Relaxed point defects in AlScSe3 (C2/m)

Each is one defect in a periodic cell, named by the atoms that it adds and removes. Nearby atoms may have rearranged, and its site needn't be the most stable one. Unless it was free, the lattice is the bulk crystal's, which may come from another functional.

Sn in place of one Al atom (Al9Sc10Se30Sn, charge -1), relaxed in r2SCAN:
50
Lattice="6.7473 1.9522 7.5078 1.695 7.8088 -7.4097 -10.1374 1.9522 7.3117" pbc="T T T"
Se -1.868 7.858 -4.234
Se 3.771 7.824 -3.256
Sc -2.177 5.83 -2.362
Se 0.35 5.584 -1.97
Al 1.807 3.817 -1.474
Sn 1.738 7.854 -1.377
Se -2.707 7.83 -0.692
Se -5.674 5.863 0.608
Se -5.675 9.746 0.557
Se 2.731 3.944 0.691
Se 2.983 7.8 1.027
Al -1.808 3.909 1.474
Al -1.773 7.81 1.471
Al 6.634 9.773 1.586
Se -0.462 1.959 1.795
Se -0.455 5.852 1.811
Se -0.437 9.766 1.778
Se 7.962 7.823 1.951
Sc 2.211 1.946 2.332
Sc -6.245 7.826 2.269
Sc 2.175 5.863 2.483
Sc 2.203 9.748 2.47
Se -3.646 3.957 3.08
Se -3.572 7.795 3.097
Se 4.838 5.8 3.237
Se -6.514 1.996 4.211
Se -6.513 5.871 4.21
Se 1.941 3.872 4.339
Se 1.902 7.824 4.374
Sc -3.855 5.879 5.045
Sc -3.841 9.776 4.981
Sc -3.879 2.028 5.056
Sc 4.587 3.903 5.173
Se -1.345 2.305 5.343
Se -1.201 5.955 5.519
Se -1.19 9.781 5.495
Al -8.314 1.934 5.82
Al 0.111 4.031 5.944
Al 0.109 7.864 5.979
Se -4.506 3.974 6.746
Se -4.424 7.851 6.708
Se 3.997 1.93 6.821
Se 3.934 5.835 6.842
Se 1.022 3.888 8.118
Al -3.467 3.923 8.867
Al -3.512 7.832 8.898
Se -2.165 5.888 9.236
Sc 0.468 5.86 9.781
Se -5.261 3.938 10.502
Se -2.89 5.794 12.915

Sn in place of one Al atom (Al19Sc20Se60Sn, charge +1), relaxed in r2SCAN:
100
Lattice="6.7473 -9.761 7.5078 6.7473 9.761 7.5078 -3.39 0 14.8195" pbc="T T T"
Se 2.009 -0.004 4.244
Sc 4.602 -3.908 5.133
Sc 4.6 3.912 5.133
Sn 0.1 0.009 5.964
Se 4.004 -5.853 6.822
Se 4.021 -1.951 6.812
Se 4.021 1.952 6.813
Se 4.004 5.856 6.823
Se 1.226 -0.001 8.208
Al 4.945 -5.859 8.993
Al 4.946 -1.96 8.994
Al 4.945 1.951 8.994
Al 4.945 5.851 8.994
Se 6.258 -7.815 9.397
Se 6.258 -3.91 9.393
Se 6.254 -0.005 9.386
Se 6.259 3.9 9.389
Se 6.256 7.806 9.401
Sc 0.451 -2 9.854
Sc 0.452 1.996 9.858
Se 3.129 -5.852 10.618
Se 3.127 -1.95 10.623
Se 3.127 1.957 10.625
Se 3.129 5.854 10.618
Se 0.23 -0.002 11.727
Se 8.682 -5.856 11.807
Se 8.681 -1.95 11.817
Se 8.681 1.948 11.817
Se 8.685 5.853 11.804
Sc 2.906 -3.903 12.555
Sc 2.901 0.003 12.563
Sc 2.906 3.909 12.558
Sc 11.344 -1.95 12.653
Sc 11.345 1.954 12.653
Se 5.479 -7.668 13.038
Se 5.549 0.005 13.05
Se 5.483 7.684 13.041
Se 5.561 -3.876 13.058
Se 5.563 3.889 13.054
Al -1.583 0.004 13.347
Al 6.875 -1.927 13.441
Al 6.874 1.937 13.44
Al 6.915 -5.776 13.456
Al 6.917 5.788 13.451
Se 2.319 -5.856 14.233
Se 2.307 -1.955 14.231
Se 2.305 1.959 14.231
Se 2.322 5.862 14.234
Se 10.747 0.001 14.333
Se -0.624 -0.001 15.509
Se 7.824 -5.87 15.627
Se 7.825 -1.951 15.607
Se 7.824 1.949 15.606
Se 7.822 5.866 15.625
Al 3.256 -5.863 16.407
Al 3.252 -1.958 16.401
Al 3.251 1.951 16.401
Al 3.256 5.855 16.408
Al 11.693 -0.004 16.495
Se 4.585 -7.82 16.766
Se 4.568 -3.912 16.79
Se 4.561 -0.004 16.789
Se 4.568 3.903 16.788
Se 4.583 7.812 16.771
Sc -1.221 -1.994 17.138
Sc -1.222 1.99 17.14
Sc 7.211 -3.893 17.282
Sc 7.206 -0.002 17.271
Sc 7.212 3.89 17.281
Se 1.445 -5.864 18.026
Se 1.435 -1.949 18.021
Se 1.434 1.951 18.02
Se 1.445 5.867 18.026
Se 9.881 0.003 18.13
Se 6.986 -5.827 19.241
Se 6.946 -1.948 19.208
Se 6.944 1.946 19.208
Se 6.986 5.826 19.239
Sc 9.545 -1.954 20.029
Sc 1.277 0.002 19.973
Sc 9.542 1.959 20.03
Se 3.862 -7.802 20.45
Se 3.852 -3.898 20.459
Se 3.882 0.004 20.461
Se 3.852 3.908 20.456
Se 3.861 7.811 20.455
Al 5.16 -5.848 20.851
Al 5.167 -1.959 20.867
Al 5.165 1.967 20.867
Al 5.16 5.856 20.851
Se 9.106 0.001 21.739
Se 6.133 -5.829 23.006
Se 6.132 -1.948 23.021
Se 6.131 1.944 23.02
Se 6.137 5.825 23.005
Al 9.995 -0.003 23.936
Sc 5.522 -3.888 24.704
Sc 5.516 -0.002 24.703
Sc 5.522 3.882 24.702
Se 8.186 0.001 25.539

Sn in place of one Al atom (Al19Sc20Se60Sn, atomic moments summing to 0.7 μB), relaxed in r2SCAN:
100
Lattice="6.7473 -9.761 7.5078 6.7473 9.761 7.5078 -3.39 0 14.8195" pbc="T T T"
Se 2.03 -0.008 4.207
Sc 4.585 -3.911 5.134
Sc 4.584 3.908 5.136
Sn 0.048 0.014 6.003
Se 3.988 -5.859 6.818
Se 4.004 -1.953 6.811
Se 4.004 1.944 6.81
Se 3.992 5.852 6.825
Se 1.242 -0.005 8.323
Al 4.931 -5.868 8.99
Al 4.932 -1.963 8.991
Al 4.93 1.946 8.992
Al 4.933 5.852 8.998
Se 6.262 -7.823 9.328
Se 6.248 -3.916 9.373
Se 6.243 -0.009 9.384
Se 6.245 3.896 9.385
Se 6.254 7.805 9.373
Sc 0.454 -1.967 9.865
Sc 0.458 1.957 9.871
Se 3.106 -5.839 10.601
Se 3.141 -1.96 10.646
Se 3.14 1.966 10.649
Se 3.105 5.838 10.604
Se 8.672 -5.856 11.818
Se 8.673 -1.955 11.81
Se 0.22 -0.005 11.76
Se 8.672 1.944 11.811
Se 8.671 5.848 11.814
Sc 2.888 -3.904 12.559
Sc 2.895 0.002 12.566
Sc 11.334 1.951 12.648
Sc 2.889 3.91 12.566
Sc 11.333 -1.957 12.65
Se 5.438 -7.58 12.899
Se 5.54 -3.84 13.043
Se 5.546 0.005 13.05
Se 5.542 3.856 13.046
Se 5.432 7.601 12.969
Al 6.863 -5.762 13.444
Al 6.871 -1.922 13.442
Al -1.604 -0.001 13.351
Al 6.868 1.933 13.441
Al 6.869 5.774 13.448
Se 2.259 -5.843 14.241
Se 2.299 -1.954 14.239
Se 2.297 1.954 14.241
Se 2.26 5.846 14.244
Se 10.74 -0.004 14.325
Se -0.645 -0.003 15.501
Se 7.783 -5.889 15.612
Se 7.81 -1.957 15.61
Se 7.809 1.952 15.609
Se 7.798 5.881 15.614
Al 3.242 -5.875 16.391
Al 3.253 -1.965 16.401
Al 3.252 1.956 16.404
Al 3.243 5.864 16.395
Al 11.677 -0.009 16.498
Se 4.585 -7.828 16.718
Se 4.559 -3.926 16.778
Se 4.559 -0.005 16.786
Se 4.559 3.914 16.787
Se 4.574 7.819 16.751
Sc -1.223 -1.967 17.167
Sc -1.221 1.954 17.17
Sc 7.204 -3.919 17.277
Sc 7.207 -0.002 17.282
Sc 7.206 3.913 17.275
Se 1.436 -5.87 18.024
Se 1.446 -1.975 18.019
Se 1.447 1.968 18.024
Se 1.436 5.866 18.025
Se 9.867 0.001 18.129
Se 6.975 -5.833 19.249
Se 6.941 -1.96 19.204
Se 6.94 1.954 19.202
Se 6.972 5.829 19.247
Sc 1.231 -0.005 19.937
Sc 9.57 -1.974 20.041
Sc 9.568 1.977 20.045
Se 3.855 -7.807 20.403
Se 3.843 7.805 20.444
Se 3.842 -3.905 20.454
Se 3.859 -0.001 20.463
Se 3.841 3.905 20.462
Al 5.15 -5.855 20.851
Al 5.155 -1.96 20.854
Al 5.155 1.957 20.851
Al 5.152 5.853 20.854
Se 9.072 -0.002 21.732
Se 6.103 -5.847 23.011
Se 6.099 -1.958 23.022
Se 6.096 1.946 23.021
Se 6.107 5.832 23.013
Al 9.978 -0.004 23.915
Sc 5.509 -3.913 24.706
Sc 5.506 -0.006 24.699
Sc 5.507 3.895 24.704
Se 8.175 -0.004 25.539

Sn in place of one Al atom (Al9Sc10Se30Sn, charge +1), loosely relaxed in HSE06:
50
Lattice="6.7473 1.9522 7.5078 1.695 7.8088 -7.4097 -10.1374 1.9522 7.3117" pbc="T T T"
Se 3.693 7.805 -3.157
Sc -2.246 5.86 -2.391
Se 0.445 5.745 -1.885
Al 1.853 3.843 -1.468
Sn 1.798 7.814 -1.44
Se -2.722 7.817 -0.701
Se -5.637 5.836 0.59
Se -5.65 9.75 0.598
Se 2.79 3.929 0.696
Se 2.925 7.803 0.794
Al -1.815 3.899 1.467
Al -1.829 7.807 1.497
Al 6.622 9.765 1.559
Se -0.496 5.857 1.847
Se -0.496 9.754 1.84
Se -0.505 1.946 1.881
Se 7.926 7.813 1.989
Sc -6.304 7.773 2.227
Sc 2.156 1.967 2.323
Sc 2.12 5.814 2.429
Sc 2.122 9.798 2.418
Se -3.623 3.906 3.102
Se -3.639 7.815 3.104
Se 4.805 5.862 3.199
Se 4.81 9.763 3.209
Se -6.542 1.973 4.208
Se -6.512 5.862 4.195
Se 1.935 3.878 4.317
Se 1.89 7.813 4.299
Sc -3.936 1.966 5.023
Sc -3.85 5.862 5.029
Sc 4.604 3.91 5.123
Sc -3.785 9.77 5.052
Se -1.243 2.078 5.504
Se -9.636 3.892 5.454
Se -1.191 5.878 5.523
Se -1.171 9.766 5.534
Al -8.331 1.953 5.866
Al 0.151 3.977 5.963
Al 0.11 7.812 5.96
Se -4.461 3.921 6.708
Se -4.442 7.82 6.701
Se 3.988 1.961 6.798
Se 3.99 5.853 6.802
Se 1.091 3.889 8.12
Al -3.511 3.909 8.878
Al -3.513 7.808 8.878
Se -2.202 5.859 9.287
Sc 0.449 5.858 9.775
Se -5.32 3.897 10.508

Sn in place of one Al atom (Al9Sc10Se30Sn, atomic moments summing to 0.7 μB), relaxed in HSE06:
50
Lattice="6.7473 1.9522 7.5078 1.695 7.8088 -7.4097 -10.1374 1.9522 7.3117" pbc="T T T"
Se -1.896 7.841 -4.257
Se 3.74 7.822 -3.211
Sc -2.201 5.849 -2.364
Se 0.415 5.673 -1.977
Al 1.828 3.836 -1.462
Sn 1.776 7.838 -1.389
Se -2.719 7.831 -0.692
Se -5.651 5.856 0.609
Se -5.657 9.755 0.586
Se 2.762 3.944 0.701
Se 2.958 7.808 0.942
Al -1.807 3.91 1.467
Al -1.798 7.814 1.487
Al 6.628 9.773 1.571
Se -0.476 1.957 1.806
Se -0.468 5.861 1.811
Se -0.459 9.766 1.786
Se 7.95 7.823 1.948
Sc 2.186 1.961 2.339
Sc -6.273 7.808 2.26
Sc 2.151 5.844 2.471
Sc 2.166 9.778 2.46
Se -3.624 3.936 3.096
Se -3.6 7.809 3.105
Se 4.831 5.838 3.228
Se -6.519 1.993 4.222
Se -6.507 5.873 4.213
Se 1.944 3.881 4.34
Se 1.903 7.823 4.349
Sc -3.847 5.876 5.043
Sc -3.813 9.781 5.016
Sc -3.895 2.007 5.053
Sc 4.603 3.911 5.156
Se -1.271 2.188 5.367
Se -1.183 5.924 5.5
Se -1.169 9.779 5.487
Al -8.319 1.947 5.852
Al 0.125 4.007 5.961
Al 0.112 7.846 5.98
Se -4.495 3.956 6.733
Se -4.442 7.842 6.705
Se 3.98 1.949 6.811
Se 3.944 5.848 6.827
Se 1.051 3.894 8.128
Al -3.483 3.924 8.871
Al -3.511 7.827 8.885
Se -2.177 5.882 9.251
Sc 0.462 5.867 9.789
Se -5.283 3.927 10.506
Se -2.874 5.823 12.909

Sn in place of one Al atom (Al9Sc10Se30Sn, charge -1), relaxed in HSE06:
50
Lattice="6.7473 1.9522 7.5078 1.695 7.8088 -7.4097 -10.1374 1.9522 7.3117" pbc="T T T"
Se -1.872 7.862 -4.23
Se 3.776 7.827 -3.259
Sc -2.168 5.824 -2.36
Se 0.363 5.577 -1.992
Al 1.803 3.812 -1.467
Sn 1.732 7.855 -1.363
Se -2.709 7.83 -0.696
Se -5.658 5.866 0.615
Se -5.659 9.744 0.564
Se 2.738 3.946 0.697
Se 2.997 7.796 1.047
Al -1.813 3.906 1.465
Al -1.776 7.808 1.467
Al 6.625 9.77 1.579
Se -0.473 1.955 1.8
Se -0.461 5.848 1.806
Se -0.446 9.766 1.781
Se 7.954 7.822 1.945
Sc 2.205 1.946 2.33
Sc -6.252 7.827 2.27
Sc 2.169 5.864 2.487
Sc 2.201 9.743 2.472
Se -3.653 3.959 3.077
Se -3.579 7.792 3.095
Se 4.831 5.791 3.24
Se -6.505 1.995 4.215
Se -6.509 5.87 4.214
Se 1.947 3.87 4.342
Se 1.91 7.823 4.38
Sc -3.848 5.878 5.046
Sc -3.832 9.778 4.975
Sc -3.863 2.037 5.06
Sc 4.596 3.9 5.176
Se -1.33 2.315 5.328
Se -1.189 5.965 5.515
Se -1.18 9.783 5.492
Al -8.305 1.932 5.83
Al 0.11 4.036 5.95
Al 0.116 7.869 5.989
Se -4.526 3.979 6.744
Se -4.437 7.854 6.698
Se 3.981 1.925 6.815
Se 3.914 5.832 6.838
Se 1.026 3.89 8.125
Al -3.47 3.924 8.858
Al -3.522 7.834 8.889
Se -2.176 5.891 9.238
Sc 0.46 5.864 9.781
Se -5.267 3.942 10.498
Se -2.879 5.785 12.908
